Relaxed surfaces of MgGa2N2 (P3m1)

Miller indices refer to the conventional cell with roughly a = 3.2 Å, c = 7.1 Å. A slab's termination, or an adsorbate's site, needn't be the most stable one. Unless it was free, the lattice is the bulk crystal's, which may come from another functional.

A (01-12) slab (12 Ga, 6 Mg and 12 N atoms), relaxed in r2SCAN with the first 10 atoms held:
30
Lattice="3.1558 0 0 0 9.1926 0 0 0 26.4945" pbc="T T F"
Mg 1.578 5.985 11.555
N 0 7.427 11.622
Ga 1.578 8.847 11.704
Ga 0 3.291 12.414
N 1.578 4.379 12.742
Mg 0 7.61 13.752
N 1.578 9.052 13.819
Ga 0 1.279 13.902
Ga 1.578 4.916 14.611
N 0 6.004 14.94
Ga 1.578 5.382 6.606
Mg 1.578 2.693 7.135
N 0 3.938 7.133
N 1.578 1.012 8.272
Ga 0 9.149 8.381
Mg 0 4.362 9.158
N 1.578 5.789 9.514
Ga 0 7.001 9.46
Ga 1.578 1.705 10.24
N 0 2.778 10.499
Mg 1.578 0.092 15.958
N 0 1.512 16.017
Ga 1.578 2.871 16.054
Ga 0 6.601 16.784
N 1.578 7.632 17.14
N 1.578 3.21 18.146
Ga 0 4.472 18.077
Mg 0 1.828 18.439
Ga 1.578 8.528 18.831
N 0 0.085 19.356

A (01-13) slab (12 Ga, 6 Mg and 12 N atoms), relaxed in r2SCAN with the first 14 atoms held:
30
Lattice="3.1558 0 0 -1.5779 11.0386 0 0 0 25.3761" pbc="T T F"
Ga 0 0.034 10.791
Ga 0 7.367 10.82
N 1.578 1.166 10.896
N 1.578 5.959 11.022
Mg 0 4.533 11.243
Ga 1.578 2.064 12.621
Ga 1.578 9.397 12.65
N 0 3.196 12.726
N 0 7.989 12.851
Mg 1.578 6.563 13.073
Ga 1.578 0.389 14.48
Ga 0 4.094 14.451
N 1.578 5.226 14.556
N 1.578 10.019 14.681
Ga 0 3.299 7.225
N 1.578 1.894 7.451
Mg 0 0.626 7.567
Ga 1.578 5.428 8.744
N 1.578 10.135 8.908
N 0 3.909 9.23
Ga 0 9.103 9.176
Mg 1.578 2.574 9.435
Mg 0 8.65 14.937
Ga 0 2.407 16.227
Ga 1.578 6.144 16.209
N 1.578 1.107 16.435
N 0 7.186 16.474
Mg 1.578 10.875 17.008
Ga 0 8.469 17.913
N 1.578 9.317 18.221
